Relaxed surfaces of CrGa3Ru4 (I4/mmm)

Miller indices refer to the conventional cell with roughly a = 4.2 Å, c = 11.9 Å. A slab's termination, or an adsorbate's site, needn't be the most stable one. Unless it was free, the lattice is the bulk crystal's, which may come from another functional.

A (114) slab (5 Cr, 15 Ga and 20 Ru atoms, net moment 3.1 μB), relaxed in PBEsol:
40
Lattice="5.9388 0 0 2.9694 8.416 0 0 0 22.8475" pbc="T T F"
Ga 2.969 6.303 6.982
Ga 2.969 2.108 7.063
Ga 5.939 2.116 7.11
Ru 4.474 4.227 7.305
Ru 7.404 4.227 7.305
Ru 4.433 8.415 7.333
Ru 7.444 8.415 7.333
Cr 5.939 6.424 7.435
Cr 2.969 4.218 9.079
Ga 2.969 0.038 9.343
Ru 1.502 2.137 9.34
Ru 4.437 2.137 9.34
Ru 4.411 6.323 9.296
Ru 7.466 6.323 9.296
Ga 5.939 0.051 9.409
Ga 5.939 4.209 9.372
Ga 2.969 2.13 11.424
Cr 5.939 2.13 11.424
Ru 1.517 4.245 11.396
Ru 4.422 4.245 11.396
Ga 5.939 6.327 11.381
Ru 1.517 0.015 11.452
Ru 4.422 0.015 11.452
Ga 2.969 6.349 11.467
Ga 5.939 4.209 13.438
Ga 5.939 0.051 13.475
Ru 1.502 2.123 13.508
Ru 4.437 2.123 13.508
Ga 2.969 4.222 13.504
Ru 4.497 6.353 13.551
Ru 7.381 6.353 13.551
Cr 2.969 0.042 13.768
Cr 2.969 6.252 15.412
Ru 1.465 0.033 15.543
Ru 4.474 0.033 15.543
Ru 4.475 4.261 15.515
Ru 7.403 4.261 15.515
Ga 5.939 2.144 15.738
Ga 2.969 2.152 15.784
Ga 5.939 6.373 15.866

A (100) slab (5 Cr, 15 Ga and 20 Ru atoms, net moment 2 μB), relaxed in PBEsol:
40
Lattice="4.1993 0 0 0 11.9265 0 0 0 22.8187" pbc="T T F"
Ga 2.1 3.097 6.981
Ga 2.1 8.83 6.981
Ga 2.1 0 7.063
Ru 0 1.554 7.26
Ru 0 10.373 7.26
Ru 0 4.516 7.354
Ru 0 7.41 7.354
Cr 2.1 5.963 7.519
Cr 0 0 9.009
Ru 2.1 1.446 9.279
Ru 2.1 4.444 9.338
Ru 2.1 7.483 9.338
Ru 2.1 10.481 9.279
Ga 0 2.927 9.35
Ga 0 5.963 9.422
Ga 0 8.999 9.35
Ga 2.1 0 11.409
Ru 0 1.414 11.409
Ga 2.1 2.897 11.409
Ru 0 4.434 11.409
Cr 2.1 5.963 11.409
Ru 0 7.493 11.409
Ga 2.1 9.03 11.409
Ru 0 10.512 11.409
Ga 0 5.963 13.397
Ru 2.1 1.446 13.54
Ga 0 2.927 13.469
Ru 2.1 4.444 13.481
Ru 2.1 7.483 13.481
Ga 0 8.999 13.469
Ru 2.1 10.481 13.54
Cr 0 0 13.81
Cr 2.1 5.963 15.3
Ru 0 4.516 15.464
Ru 0 7.41 15.464
Ru 0 1.554 15.559
Ru 0 10.373 15.559
Ga 2.1 0 15.755
Ga 2.1 3.097 15.838
Ga 2.1 8.83 15.838

A (001) slab (2 Cr, 6 Ga and 8 Ru atoms, net moment 0.2 μB), relaxed in PBEsol:
16
Lattice="4.1993 0 0 0 4.1993 0 0 0 26.3628" pbc="T T F"
Ga 0 0 7.387
Ru 2.1 0 8.771
Ru 0 2.1 8.771
Cr 2.1 2.1 10.025
Ga 0 0 10.29
Ru 2.1 0 11.703
Ru 0 2.1 11.703
Ga 0 0 13.212
Ga 2.1 2.1 13.151
Ru 2.1 0 14.66
Ru 0 2.1 14.66
Ga 2.1 2.1 16.073
Cr 0 0 16.338
Ru 2.1 0 17.592
Ru 0 2.1 17.592
Ga 2.1 2.1 18.975

A (116) slab (7 Cr, 21 Ga and 28 Ru atoms, net moment 6.2 μB), relaxed in PBEsol:
56
Lattice="5.9388 0 0 0 10.7199 0 0 0 25.9962" pbc="T T F"
Ga 0 1.998 7.367
Ga 2.969 6.021 7.789
Ru 1.728 3.764 7.851
Ru 4.21 3.764 7.851
Cr 0 5.735 8.175
Ru 1.443 7.853 8.574
Ru 4.496 7.853 8.574
Ga 2.969 9.927 8.691
Ga 0 9.975 8.727
Ru 1.535 1.277 9.247
Ru 4.404 1.277 9.247
Ga 0 3.323 9.745
Cr 2.969 3.255 9.911
Ru 1.523 5.39 10.055
Ru 4.415 5.39 10.055
Ga 0 7.439 10.571
Ga 2.969 7.478 10.576
Ru 1.469 9.543 10.92
Ru 4.47 9.543 10.92
Cr 0 0.808 11.196
Ga 2.969 0.829 11.345
Ru 1.468 2.915 11.8
Ru 4.471 2.915 11.8
Ga 0 5.019 12.12
Ga 2.969 5.003 12.161
Ru 1.475 7.041 12.616
Ru 4.463 7.041 12.616
Ga 0 9.102 12.998
Cr 2.969 9.102 12.998
Ru 1.475 0.443 13.38
Ru 4.463 0.443 13.38
Ga 2.969 2.481 13.835
Ga 0 2.466 13.876
Ru 1.468 4.569 14.197
Ru 4.471 4.569 14.197
Ga 2.969 6.655 14.651
Cr 0 6.676 14.801
Ru 1.469 8.661 15.076
Ru 4.47 8.661 15.076
Ga 0 0.045 15.425
Ga 2.969 0.006 15.42
Ru 1.523 2.094 15.941
Ru 4.415 2.094 15.941
Cr 2.969 4.229 16.085
Ga 0 4.162 16.252
Ru 1.535 6.208 16.75
Ru 4.404 6.208 16.75
Ga 0 8.229 17.269
Ga 2.969 8.277 17.305
Ru 1.443 10.351 17.422
Ru 4.496 10.351 17.422
Cr 0 1.749 17.821
Ru 1.728 3.72 18.145
Ru 4.21 3.72 18.145
Ga 2.969 1.463 18.207
Ga 0 5.486 18.63
